Relaxed structures: F-43m ZnTe(110) on R-3m RbSmS2(10-14)

3 cells of ZnTe(110) on 2 of RbSmS2(10-14), with [1-10] along [1-210]; the film is strained by −1.4% and −3.8% in the plane and +1.8% along its normal. The learned potential PET-MAD placed the film on the substrate, for up to three pairs of terminations. DFT then relaxed up to 6 Å on each side of the interface, with the rest of the substrate held and the rest of the film rigid, and the same atoms of each slab alone.

The interface (12 Rb, 24 S, 12 Sm, 27 Te and 27 Zn atoms), relaxed in r2SCAN+rVV10:
102
Lattice="4.1383 0 0 0 18.0096 0 0 0 50.4" pbc="T T F"
S 0.002 2.267 7.336
Rb 2.074 8.538 7.315
S 0.002 11.272 7.336
Rb 2.074 17.543 7.315
Sm 2.068 3.978 7.756
S 0.002 5.889 7.752
Sm 2.068 12.982 7.756
S 0.002 14.894 7.752
S 2.07 4.085 10.383
S 2.07 13.09 10.383
Rb 0.001 1.409 10.491
Sm 4.138 5.984 10.5
Rb 0.001 10.414 10.491
Sm 4.138 14.988 10.5
S 2.069 7.82 10.717
S 2.069 16.825 10.717
S 0 5.892 13.268
S 0 14.896 13.268
Rb 2.069 3.299 13.481
Sm 2.069 7.802 13.481
Rb 2.069 12.304 13.481
Sm 2.069 16.807 13.481
S 0 0.707 13.695
S 0 9.712 13.695
S 2.069 7.793 16.305
S 2.069 16.798 16.305
Sm 0 0.699 16.519
Rb 0 5.201 16.519
Sm 0 9.704 16.519
Rb 0 14.206 16.519
S 2.069 2.609 16.732
S 2.069 11.614 16.732
S 0.014 9.657 19.284
S 0.002 0.649 19.407
Sm 2.086 11.516 19.506
Rb 2.055 16.004 19.496
Sm 2.062 2.608 19.572
Rb 2.078 7.184 19.58
S 0.001 4.527 19.711
S 0.016 13.492 19.81
S 2.119 11.272 22.176
S 2.062 2.786 22.36
Sm 0.002 4.601 22.474
Rb 2.812 17.759 22.486
Sm 0.05 13.077 22.562
S 2.104 6.581 22.778
Rb 0.044 9.043 23.149
S 2.122 14.74 23.425
Zn 2.162 6.529 25.155
Zn 2.16 13.414 25.368
Te 0.368 17.635 25.432
Te 0.099 11.793 25.475
Te 0.097 5.079 25.616
Zn 2.441 0.918 26.135
Te 2.207 8.492 27.272
Zn 0.14 10.114 27.515
Zn 0.217 16.179 27.645
Te 2.279 14.656 27.678
Te 2.255 2.611 27.981
Zn 0.178 4.132 27.982
Zn 2.25 7.314 29.685
Te 0.186 11.517 29.783
Zn 2.259 13.119 29.831
Te 0.179 17.546 29.881
Zn 2.248 1.03 30.012
Te 0.184 5.745 29.953
Te 2.251 2.587 32.051
Zn 0.183 4.147 32.05
Te 2.251 8.59 32.051
Zn 0.183 10.15 32.05
Te 2.251 14.593 32.051
Zn 0.183 16.154 32.05
Zn 2.252 1.146 34.239
Te 0.182 5.588 34.24
Zn 2.252 7.149 34.239
Te 0.182 11.591 34.24
Zn 2.252 13.152 34.239
Te 0.182 17.595 34.24
Te 2.251 2.587 36.429
Zn 0.183 4.147 36.428
Te 2.251 8.59 36.429
Zn 0.183 10.15 36.428
Te 2.251 14.593 36.429
Zn 0.183 16.154 36.428
Zn 2.25 1.134 38.581
Te 0.181 5.567 38.638
Zn 2.25 7.137 38.581
Te 0.181 11.57 38.638
Zn 2.25 13.14 38.581
Te 0.181 17.573 38.638
Te 2.245 2.6 40.753
Te 2.245 8.604 40.753
Te 2.245 14.607 40.753
Zn 0.178 4.182 40.904
Zn 0.178 10.185 40.904
Zn 0.178 16.189 40.904
Zn 2.238 0.672 42.439
Zn 2.238 6.676 42.439
Zn 2.238 12.679 42.439
Te 0.17 5.415 43.213
Te 0.17 11.418 43.213
Te 0.17 17.421 43.213

The strained slab of F-43m ZnTe(110) alone (27 Te and 27 Zn atoms), relaxed in r2SCAN+rVV10:
54
Lattice="4.1383 0 0 0 18.0096 0 0 0 32" pbc="T T F"
Te 0.191 5.389 7.025
Te 0.191 11.391 7.025
Te 0.191 17.395 7.026
Zn 2.258 0.648 7.802
Zn 2.258 6.651 7.801
Zn 2.258 12.653 7.802
Zn 0.195 4.158 9.338
Zn 0.195 10.16 9.339
Zn 0.195 16.164 9.339
Te 2.264 2.576 9.488
Te 2.263 8.578 9.487
Te 2.264 14.582 9.488
Te 0.197 5.547 11.601
Te 0.196 11.55 11.601
Te 0.197 17.553 11.601
Zn 2.266 1.113 11.662
Zn 2.266 7.116 11.662
Zn 2.266 13.12 11.662
Te 2.266 2.571 13.813
Zn 0.197 4.132 13.813
Te 2.266 8.575 13.813
Zn 0.197 10.135 13.813
Te 2.266 14.578 13.813
Zn 0.197 16.139 13.813
Zn 2.266 1.131 16.002
Te 0.197 5.573 16.002
Zn 2.266 7.134 16.002
Te 0.197 11.576 16.002
Zn 2.266 13.137 16.002
Te 0.197 17.579 16.002
Te 2.266 2.571 18.192
Zn 0.197 4.132 18.191
Te 2.266 8.575 18.192
Zn 0.197 10.135 18.191
Te 2.266 14.578 18.192
Zn 0.197 16.139 18.191
Zn 2.265 1.119 20.343
Zn 2.265 7.122 20.343
Zn 2.265 13.125 20.343
Te 0.195 5.551 20.4
Te 0.195 11.555 20.4
Te 0.195 17.558 20.4
Te 2.26 2.585 22.515
Te 2.26 8.588 22.515
Te 2.26 14.592 22.515
Zn 0.192 4.167 22.666
Zn 0.192 10.17 22.666
Zn 0.192 16.173 22.666
Zn 2.252 0.657 24.202
Zn 2.252 6.66 24.202
Zn 2.252 12.664 24.202
Te 0.185 5.4 24.975
Te 0.185 11.403 24.975
Te 0.185 17.406 24.975
